Relaxed structures from a DFT study of the aqueous cleavage of the Si-Si bond of SiH2(OH)-SiH2CH3 (a cluster model of carbon-doped silicon) by F⁻; 3 further explicit waters

They can include metastable forms and fragments. Learned potentials proposed many of the starting structures.

The reactants' complex (1 C, 1 F, 14 H, 4 O and 2 Si atoms, charge -1, singlet), relaxed in B3LYP-D4 in a continuum of water:
22
pbc="F F F"
C 1.981 -0.593 -0.339
Si 0.71 -1.13 -1.611
Si -0.83 0.582 -2.098
O -1.337 1.378 -0.734
F -1.74 0.056 1.356
O 0.211 0.989 2.793
O -1.807 -2.548 1.328
O 0.611 2.853 0.708
H 2.522 0.302 -0.684
H 2.713 -1.394 -0.152
H 1.485 -0.345 0.613
H 1.376 -1.528 -2.885
H -0.021 -2.336 -1.124
H -0.201 1.613 -2.966
H -1.993 0.029 -2.853
H -1.536 0.827 0.098
H 0.912 0.32 2.784
H -0.539 0.583 2.274
H -1.27 -2.815 0.568
H -1.774 -1.553 1.319
H -0.052 2.446 0.111
H 0.579 2.263 1.494

The products' complex (1 C, 1 F, 14 H, 4 O and 2 Si atoms, charge -1, singlet), relaxed in B3LYP-D4 in a continuum of water:
22
pbc="F F F"
C -0.142 -2.023 -0.309
Si 0.709 -2.033 1.353
Si 2.047 1.51 -0.006
O 0.515 1.755 -0.323
F 3.009 2.583 -0.811
O -0.832 0.88 -2.399
O -3.088 0.709 -0.721
O -1.454 1.546 1.409
H -1.115 -1.513 -0.242
H 0.473 -1.498 -1.056
H -0.311 -3.054 -0.661
H 2.057 -2.658 1.265
H -0.083 -2.802 2.351
H 2.418 1.731 1.418
H 2.572 0.195 -0.464
H 0.882 -0.656 1.885
H -0.52 -0.017 -2.586
H -0.263 1.195 -1.627
H -2.371 0.726 -1.394
H -2.616 0.971 0.102
H -1.225 0.832 2.023
H -0.662 1.622 0.793

An intermediate (1 C, 1 F, 14 H, 4 O and 2 Si atoms, charge -1, singlet), relaxed in B3LYP-D4 in a continuum of water:
22
pbc="F F F"
C -1.902 1.878 0.18
Si -1.196 0.547 -0.951
Si 1.157 0.49 -1.056
O 1.47 1.677 0.271
F 0.916 -0.883 -2.345
O 0.116 -2.363 1.754
O 0.678 0.319 2.458
O 0.394 -3.099 -0.978
H -1.596 1.703 1.224
H -3.003 1.899 0.143
H -1.53 2.873 -0.117
H -1.746 0.759 -2.326
H -1.731 -0.781 -0.522
H 1.818 1.288 -2.129
H 1.988 -0.502 -0.324
H 0.329 -1.416 1.905
H 0.607 -2.308 -1.532
H 0.959 0.886 1.688
H -0.164 0.698 2.75
H 1.027 2.532 0.164
H 1.173 -3.671 -1.051
H 0.237 -2.525 0.794

An intermediate (1 C, 1 F, 14 H, 4 O and 2 Si atoms, charge -1, singlet), relaxed in B3LYP-D4 in a continuum of water:
22
pbc="F F F"
C 0.819 2.489 1.159
Si 1.649 1.458 -0.251
Si -2.52 0.205 -0.228
O -2.03 -0.231 1.255
F -2.674 -1.114 -1.175
O 0.429 -1.116 1.512
O 0.777 -1.304 -1.972
O 0.202 -3.295 -0.207
H 1.1 2.08 2.146
H 1.082 3.561 1.155
H -0.28 2.415 1.085
H 1.319 2.317 -1.472
H 3.109 1.89 -0.108
H -1.56 1.073 -0.935
H -3.871 0.784 -0.111
H -1.084 -0.558 1.393
H 0.371 -1.966 1.014
H 0.896 -0.503 0.877
H 1.551 -1.465 -2.534
H 1.059 -0.554 -1.363
H -0.734 -3.522 -0.311
H 0.39 -2.643 -0.93

A reactant or product on its own (1 C, 8 H, 1 O and 2 Si atoms, singlet), relaxed in B3LYP-D4 in a continuum of water:
12
pbc="F F F"
C 1.801 -0.253 -0.047
Si 0.369 0.837 -0.577
Si -1.688 -0.167 -0.044
O -1.81 -0.515 1.59
H 1.757 -1.226 -0.563
H 1.761 -0.438 1.039
H 2.768 0.222 -0.281
H 0.449 2.168 0.091
H 0.403 1.08 -2.048
H -2.842 0.726 -0.317
H -1.876 -1.412 -0.843
H -1.093 -1.023 2
